Relaxed structures from a DFT study of the reaction Ga (adatom) + Si (top layer) → Ga (top layer) + Si (adatom) (incorporation of an adatom) on clean Si(001)-2×1, strained by −1.5% in its plane

They can include metastable forms and reference structures, such as a clean host or a free molecule. Learned potentials proposed many of the starting structures, and made any amorphous part.

A slab (GaH32Si112, net moment 1 μB), relaxed in r2SCAN+rVV10 with the first 64 atoms held:
145
Lattice="15.1441 0 0 0 15.1441 0 0 0 25" pbc="T T F"
H 1.893 0.771 6
H 5.679 0.771 6
H 9.465 0.771 6
H 13.251 0.771 6
H 1.893 3.015 6
H 5.679 3.015 6
H 9.465 3.015 6
H 13.251 3.015 6
H 1.893 4.557 6
H 5.679 4.557 6
H 9.465 4.557 6
H 13.251 4.557 6
H 1.893 6.801 6
H 5.679 6.801 6
H 9.465 6.801 6
H 13.251 6.801 6
H 1.893 8.343 6
H 5.679 8.343 6
H 9.465 8.343 6
H 13.251 8.343 6
H 1.893 10.587 6
H 5.679 10.587 6
H 9.465 10.587 6
H 13.251 10.587 6
H 1.893 12.129 6
H 5.679 12.129 6
H 9.465 12.129 6
H 13.251 12.129 6
H 1.893 14.373 6
H 5.679 14.373 6
H 9.465 14.373 6
H 13.251 14.373 6
Si 1.893 1.893 6.98
Si 5.679 1.893 6.98
Si 9.465 1.893 6.98
Si 13.251 1.893 6.98
Si 1.893 5.679 6.98
Si 5.679 5.679 6.98
Si 9.465 5.679 6.98
Si 13.251 5.679 6.98
Si 1.893 9.465 6.98
Si 5.679 9.465 6.98
Si 9.465 9.465 6.98
Si 13.251 9.465 6.98
Si 1.893 13.251 6.98
Si 5.679 13.251 6.98
Si 9.465 13.251 6.98
Si 13.251 13.251 6.98
Si 0 1.893 8.354
Si 3.786 1.893 8.354
Si 7.572 1.893 8.354
Si 11.358 1.893 8.354
Si 0 5.679 8.354
Si 3.786 5.679 8.354
Si 7.572 5.679 8.354
Si 11.358 5.679 8.354
Si 0 9.465 8.354
Si 3.786 9.465 8.354
Si 7.572 9.465 8.354
Si 11.358 9.465 8.354
Si 0 13.251 8.354
Si 3.786 13.251 8.354
Si 7.572 13.251 8.354
Si 11.358 13.251 8.354
Si 3.809 0.001 9.728
Si 11.374 -0.001 9.731
Si 3.842 3.781 9.716
Si 7.573 3.793 9.742
Si 11.41 3.79 9.738
Si 15.117 3.786 9.731
Si 3.807 7.569 9.722
Si 7.524 7.57 9.731
Si 11.372 7.571 9.724
Si 15.105 7.561 9.702
Si 3.832 11.365 9.713
Si 7.544 11.362 9.725
Si 11.399 11.358 9.728
Si 15.134 11.367 9.71
Si 7.526 15.139 9.742
Si 15.079 15.142 9.729
Si 1.868 -0.001 11
Si 1.917 3.781 10.998
Si 1.872 7.568 10.998
Si 9.445 7.576 11.03
Si 1.912 11.357 11.002
Si 9.471 11.376 11.023
Si 9.455 15.14 11.041
Si 9.503 3.831 11.062
Si 13.254 7.53 11.138
Si 13.284 11.382 11.15
Si 5.655 -0.001 11.201
Si 5.698 3.767 11.173
Si 13.269 3.787 11.207
Si 5.655 7.564 11.183
Si 5.68 11.382 11.17
Si 13.217 15.14 11.202
Si 1.895 1.891 12.347
Si 1.896 5.674 12.341
Si 1.858 9.46 12.341
Si 1.89 13.251 12.346
Si 9.475 1.906 12.373
Si 9.527 5.731 12.444
Si 9.363 9.483 12.354
Si 9.458 13.241 12.408
Si 13.311 9.451 12.467
Si 5.686 1.893 12.622
Si 13.25 1.887 12.622
Si 5.651 5.652 12.579
Si 13.252 5.683 12.627
Si 5.595 9.484 12.553
Si 13.25 13.239 12.621
Si 5.675 13.254 12.624
Si 11.312 9.429 13.64
Si 7.532 9.542 13.844
Si 0.1 1.778 13.891
Si 7.672 1.765 13.916
Si 3.69 2.001 13.892
Si 11.27 1.997 13.918
Si 3.685 5.558 13.886
Si 7.611 5.625 13.875
Si 0.104 5.79 13.879
Si 0.053 9.348 13.878
Si 3.648 9.581 13.872
Si 3.68 13.132 13.893
Si 0.095 13.365 13.886
Si 7.665 13.354 13.911
Si 11.315 5.699 13.999
Si 11.285 13.14 13.953
Si 8.633 3.724 14.634
Si 0.99 3.786 14.629
Si 2.783 7.566 14.611
Si 0.955 11.346 14.621
Si 2.794 15.14 14.631
Si 10.343 0.001 14.683
Ga 8.472 7.614 14.8
Si 8.219 11.393 15.017
Si 10.583 11.202 15.136
Si 10.826 7.693 15.229
Si 3.205 3.782 15.389
Si 10.83 3.811 15.393
Si 0.565 7.574 15.375
Si 3.172 11.349 15.387
Si 0.578 15.142 15.391
Si 8.126 15.136 15.396
Si 12.085 9.58 15.941

A slab (GaH32Si112, net moment 1 μB), relaxed in r2SCAN+rVV10 with the first 64 atoms held:
145
Lattice="15.1441 0 0 0 15.1441 0 0 0 25" pbc="T T F"
H 1.893 0.771 6
H 5.679 0.771 6
H 9.465 0.771 6
H 13.251 0.771 6
H 1.893 3.015 6
H 5.679 3.015 6
H 9.465 3.015 6
H 13.251 3.015 6
H 1.893 4.557 6
H 5.679 4.557 6
H 9.465 4.557 6
H 13.251 4.557 6
H 1.893 6.801 6
H 5.679 6.801 6
H 9.465 6.801 6
H 13.251 6.801 6
H 1.893 8.343 6
H 5.679 8.343 6
H 9.465 8.343 6
H 13.251 8.343 6
H 1.893 10.587 6
H 5.679 10.587 6
H 9.465 10.587 6
H 13.251 10.587 6
H 1.893 12.129 6
H 5.679 12.129 6
H 9.465 12.129 6
H 13.251 12.129 6
H 1.893 14.373 6
H 5.679 14.373 6
H 9.465 14.373 6
H 13.251 14.373 6
Si 1.893 1.893 6.98
Si 5.679 1.893 6.98
Si 9.465 1.893 6.98
Si 13.251 1.893 6.98
Si 1.893 5.679 6.98
Si 5.679 5.679 6.98
Si 9.465 5.679 6.98
Si 13.251 5.679 6.98
Si 1.893 9.465 6.98
Si 5.679 9.465 6.98
Si 9.465 9.465 6.98
Si 13.251 9.465 6.98
Si 1.893 13.251 6.98
Si 5.679 13.251 6.98
Si 9.465 13.251 6.98
Si 13.251 13.251 6.98
Si 0 1.893 8.354
Si 3.786 1.893 8.354
Si 7.572 1.893 8.354
Si 11.358 1.893 8.354
Si 0 5.679 8.354
Si 3.786 5.679 8.354
Si 7.572 5.679 8.354
Si 11.358 5.679 8.354
Si 0 9.465 8.354
Si 3.786 9.465 8.354
Si 7.572 9.465 8.354
Si 11.358 9.465 8.354
Si 0 13.251 8.354
Si 3.786 13.251 8.354
Si 7.572 13.251 8.354
Si 11.358 13.251 8.354
Si 7.508 0.001 9.724
Si 3.824 3.788 9.73
Si 7.559 3.786 9.725
Si 11.41 3.788 9.734
Si 15.125 3.789 9.727
Si 3.813 7.569 9.725
Si 7.532 7.57 9.726
Si 11.358 7.561 9.709
Si 15.094 7.572 9.717
Si 3.843 11.364 9.718
Si 7.569 11.361 9.722
Si 11.397 11.366 9.715
Si 15.137 11.359 9.723
Si 3.791 15.141 9.741
Si 11.386 15.138 9.74
Si 15.088 15.142 9.734
Si 1.901 3.807 11.037
Si 9.484 3.798 11.03
Si 1.878 7.592 11.005
Si 9.45 7.57 11.029
Si 9.49 11.346 11.031
Si 1.929 11.384 11.016
Si 1.855 15.127 11.043
Si 9.435 15.139 11.004
Si 13.213 7.536 11.137
Si 13.264 11.395 11.141
Si 5.652 0.003 11.194
Si 5.696 3.762 11.166
Si 13.283 3.768 11.19
Si 5.673 7.571 11.179
Si 5.711 11.394 11.156
Si 13.242 15.117 11.218
Si 1.973 9.479 12.347
Si 1.881 1.902 12.364
Si 9.46 1.888 12.354
Si 1.861 5.73 12.387
Si 9.491 5.692 12.394
Si 9.516 9.45 12.39
Si 1.867 13.237 12.413
Si 9.47 13.251 12.367
Si 5.704 9.501 12.538
Si 13.191 9.467 12.45
Si 5.676 1.894 12.621
Si 13.256 1.878 12.617
Si 5.671 5.65 12.562
Si 13.238 5.665 12.592
Si 5.687 13.261 12.615
Si 13.296 13.221 12.657
Si 0.031 9.454 13.637
Si 0.087 1.75 13.917
Si 7.664 1.754 13.908
Si 3.68 1.999 13.892
Si 11.264 1.984 13.886
Si 3.711 5.562 13.874
Si 7.612 5.64 13.881
Si 11.292 5.6 13.903
Si 0.041 5.78 13.929
Si 7.635 9.532 13.858
Si 11.335 9.533 13.884
Si 3.781 9.658 13.869
Si 3.706 13.137 13.896
Si 11.286 13.135 13.897
Si 7.666 13.398 13.917
Si 0.131 13.189 13.998
Si 8.628 3.715 14.613
Si 2.993 7.629 14.576
Si 8.654 11.445 14.612
Si 2.803 15.129 14.642
Si 10.374 15.128 14.638
Si 0.968 3.766 14.661
Ga 8.578 7.589 14.819
Si 10.952 7.578 15.094
Si 0.709 7.71 15.149
Si 0.918 11.208 15.096
Si 8.16 0.005 15.416
Si 3.193 3.793 15.373
Si 10.83 3.78 15.373
Si 10.865 11.334 15.369
Si 3.296 11.366 15.418
Si 0.597 15.09 15.374
Si 14.613 9.573 15.97

A slab (GaH32Si112, net moment 1 μB), relaxed in r2SCAN+rVV10 with the first 64 atoms held:
145
Lattice="15.1441 0 0 0 15.1441 0 0 0 25" pbc="T T F"
H 1.893 0.771 6
H 5.679 0.771 6
H 9.465 0.771 6
H 13.251 0.771 6
H 1.893 3.015 6
H 5.679 3.015 6
H 9.465 3.015 6
H 13.251 3.015 6
H 1.893 4.557 6
H 5.679 4.557 6
H 9.465 4.557 6
H 13.251 4.557 6
H 1.893 6.801 6
H 5.679 6.801 6
H 9.465 6.801 6
H 13.251 6.801 6
H 1.893 8.343 6
H 5.679 8.343 6
H 9.465 8.343 6
H 13.251 8.343 6
H 1.893 10.587 6
H 5.679 10.587 6
H 9.465 10.587 6
H 13.251 10.587 6
H 1.893 12.129 6
H 5.679 12.129 6
H 9.465 12.129 6
H 13.251 12.129 6
H 1.893 14.373 6
H 5.679 14.373 6
H 9.465 14.373 6
H 13.251 14.373 6
Si 1.893 1.893 6.98
Si 5.679 1.893 6.98
Si 9.465 1.893 6.98
Si 13.251 1.893 6.98
Si 1.893 5.679 6.98
Si 5.679 5.679 6.98
Si 9.465 5.679 6.98
Si 13.251 5.679 6.98
Si 1.893 9.465 6.98
Si 5.679 9.465 6.98
Si 9.465 9.465 6.98
Si 13.251 9.465 6.98
Si 1.893 13.251 6.98
Si 5.679 13.251 6.98
Si 9.465 13.251 6.98
Si 13.251 13.251 6.98
Si 0 1.893 8.354
Si 3.786 1.893 8.354
Si 7.572 1.893 8.354
Si 11.358 1.893 8.354
Si 0 5.679 8.354
Si 3.786 5.679 8.354
Si 7.572 5.679 8.354
Si 11.358 5.679 8.354
Si 0 9.465 8.354
Si 3.786 9.465 8.354
Si 7.572 9.465 8.354
Si 11.358 9.465 8.354
Si 0 13.251 8.354
Si 3.786 13.251 8.354
Si 7.572 13.251 8.354
Si 11.358 13.251 8.354
Si 3.832 0.006 9.727
Si 7.534 0.004 9.733
Si 15.14 0.005 9.733
Si 3.793 3.788 9.73
Si 7.527 3.777 9.715
Si 11.362 3.78 9.722
Si 15.08 3.784 9.725
Si 3.843 7.569 9.719
Si 7.589 7.587 9.72
Si 11.407 7.576 9.73
Si 15.129 7.573 9.719
Si 3.803 11.354 9.726
Si 7.518 11.355 9.733
Si 11.373 11.358 9.725
Si 15.099 11.351 9.734
Si 11.416 15.142 9.72
Si 1.925 0.021 11.04
Si 9.483 0.006 10.993
Si 1.853 3.768 11.021
Si 9.438 3.794 11.02
Si 1.916 7.55 11.007
Si 1.883 11.335 11.035
Si 9.446 11.336 11.023
Si 5.728 7.594 11.138
Si 9.5 7.576 11.052
Si 5.675 0.044 11.203
Si 13.28 0.005 11.176
Si 5.667 3.763 11.153
Si 13.209 3.765 11.17
Si 13.278 7.559 11.17
Si 5.647 11.366 11.19
Si 13.226 11.361 11.179
Si 9.477 13.246 12.332
Si 1.915 1.91 12.411
Si 9.454 1.885 12.355
Si 1.812 5.67 12.361
Si 9.423 5.67 12.388
Si 1.924 9.415 12.387
Si 9.467 9.485 12.427
Si 1.9 13.245 12.355
Si 5.767 5.684 12.485
Si 13.242 1.883 12.604
Si 13.189 5.657 12.567
Si 5.676 9.462 12.589
Si 13.25 9.459 12.573
Si 5.631 13.278 12.585
Si 13.275 13.259 12.59
Si 5.63 1.928 12.66
Si 3.762 5.69 13.646
Si 7.627 13.291 13.822
Si 11.255 1.789 13.887
Si 0.073 2.001 13.892
Si 7.642 2.038 13.897
Si 15.132 5.489 13.872
Si 7.63 5.581 13.916
Si 11.253 5.79 13.903
Si 3.737 9.35 13.938
Si 11.334 9.254 13.932
Si 7.613 9.484 13.899
Si 0.074 9.564 13.869
Si 0.107 13.144 13.885
Si 3.68 13.397 13.915
Si 11.289 13.388 13.852
Si 3.649 1.952 13.999
Si 0.98 0.014 14.641
Si 8.586 0.081 14.625
Si 10.335 3.791 14.62
Si 0.792 7.503 14.59
Si 10.581 11.321 14.588
Si 2.813 11.37 14.652
Ga 8.597 7.535 14.858
Si 8.298 11.402 14.972
Si 2.86 3.932 15.097
Si 3.073 7.423 15.168
Si 10.801 0 15.389
Si 3.186 0.054 15.381
Si 0.483 3.774 15.408
Si 8.12 3.794 15.381
Si 0.589 11.344 15.358
Si 10.957 7.523 15.487
Si 4.313 5.555 15.978

A slab (GaH32Si112, net moment 1 μB), relaxed in r2SCAN+rVV10 with the first 64 atoms held:
145
Lattice="15.1441 0 0 0 15.1441 0 0 0 25" pbc="T T F"
H 1.893 0.771 6
H 5.679 0.771 6
H 9.465 0.771 6
H 13.251 0.771 6
H 1.893 3.015 6
H 5.679 3.015 6
H 9.465 3.015 6
H 13.251 3.015 6
H 1.893 4.557 6
H 5.679 4.557 6
H 9.465 4.557 6
H 13.251 4.557 6
H 1.893 6.801 6
H 5.679 6.801 6
H 9.465 6.801 6
H 13.251 6.801 6
H 1.893 8.343 6
H 5.679 8.343 6
H 9.465 8.343 6
H 13.251 8.343 6
H 1.893 10.587 6
H 5.679 10.587 6
H 9.465 10.587 6
H 13.251 10.587 6
H 1.893 12.129 6
H 5.679 12.129 6
H 9.465 12.129 6
H 13.251 12.129 6
H 1.893 14.373 6
H 5.679 14.373 6
H 9.465 14.373 6
H 13.251 14.373 6
Si 1.893 1.893 6.98
Si 5.679 1.893 6.98
Si 9.465 1.893 6.98
Si 13.251 1.893 6.98
Si 1.893 5.679 6.98
Si 5.679 5.679 6.98
Si 9.465 5.679 6.98
Si 13.251 5.679 6.98
Si 1.893 9.465 6.98
Si 5.679 9.465 6.98
Si 9.465 9.465 6.98
Si 13.251 9.465 6.98
Si 1.893 13.251 6.98
Si 5.679 13.251 6.98
Si 9.465 13.251 6.98
Si 13.251 13.251 6.98
Si 0 1.893 8.354
Si 3.786 1.893 8.354
Si 7.572 1.893 8.354
Si 11.358 1.893 8.354
Si 0 5.679 8.354
Si 3.786 5.679 8.354
Si 7.572 5.679 8.354
Si 11.358 5.679 8.354
Si 0 9.465 8.354
Si 3.786 9.465 8.354
Si 7.572 9.465 8.354
Si 11.358 9.465 8.354
Si 0 13.251 8.354
Si 3.786 13.251 8.354
Si 7.572 13.251 8.354
Si 11.358 13.251 8.354
Si 3.809 -0.001 9.728
Si 7.526 0.006 9.742
Si 11.374 0 9.731
Si 15.079 0.002 9.729
Si 3.832 3.779 9.713
Si 7.543 3.782 9.725
Si 11.398 3.786 9.727
Si 15.133 3.777 9.71
Si 3.808 7.575 9.721
Si 7.524 7.574 9.731
Si 11.372 7.574 9.724
Si 15.105 7.584 9.702
Si 3.842 11.364 9.716
Si 7.573 11.351 9.742
Si 11.41 11.354 9.738
Si 15.117 11.358 9.731
Si 1.867 0 11
Si 9.456 0.007 11.042
Si 1.912 3.787 11.002
Si 9.469 3.769 11.023
Si 1.872 7.576 10.997
Si 9.446 7.568 11.03
Si 1.918 11.363 10.998
Si 13.283 3.762 11.15
Si 13.253 7.614 11.137
Si 9.503 11.314 11.062
Si 5.655 0.001 11.201
Si 13.218 0.005 11.201
Si 5.679 3.762 11.17
Si 5.654 7.579 11.183
Si 5.698 11.377 11.173
Si 13.269 11.357 11.207
Si 1.889 1.893 12.345
Si 1.857 5.684 12.341
Si 1.896 9.469 12.34
Si 1.894 13.253 12.347
Si 9.457 1.906 12.407
Si 9.361 5.662 12.355
Si 9.528 9.413 12.443
Si 9.475 13.239 12.373
Si 13.309 5.694 12.467
Si 5.676 1.89 12.625
Si 13.249 1.904 12.621
Si 5.595 5.66 12.553
Si 5.65 9.492 12.579
Si 13.252 9.462 12.628
Si 5.685 13.251 12.621
Si 13.25 13.257 12.622
Si 11.31 5.716 13.64
Si 7.531 5.602 13.846
Si 0.095 1.778 13.885
Si 7.666 1.795 13.911
Si 3.679 2.014 13.891
Si 3.648 5.564 13.872
Si 0.051 5.794 13.878
Si 0.104 9.352 13.879
Si 7.611 9.519 13.874
Si 3.684 9.588 13.887
Si 3.69 13.145 13.891
Si 11.271 13.147 13.919
Si 0.099 13.364 13.892
Si 7.671 13.379 13.916
Si 11.283 2.005 13.951
Si 11.315 9.444 13.999
Si 2.793 0.006 14.63
Si 0.954 3.796 14.619
Si 2.783 7.579 14.611
Si 0.989 11.357 14.629
Si 8.634 11.42 14.633
Si 10.341 15.143 14.68
Ga 8.473 7.529 14.8
Si 8.218 3.754 15.024
Si 10.582 3.942 15.136
Si 10.827 7.452 15.23
Si 0.579 0.001 15.391
Si 8.125 0.01 15.392
Si 3.171 3.797 15.385
Si 0.564 7.568 15.374
Si 10.831 11.333 15.393
Si 3.204 11.364 15.389
Si 12.086 5.564 15.94
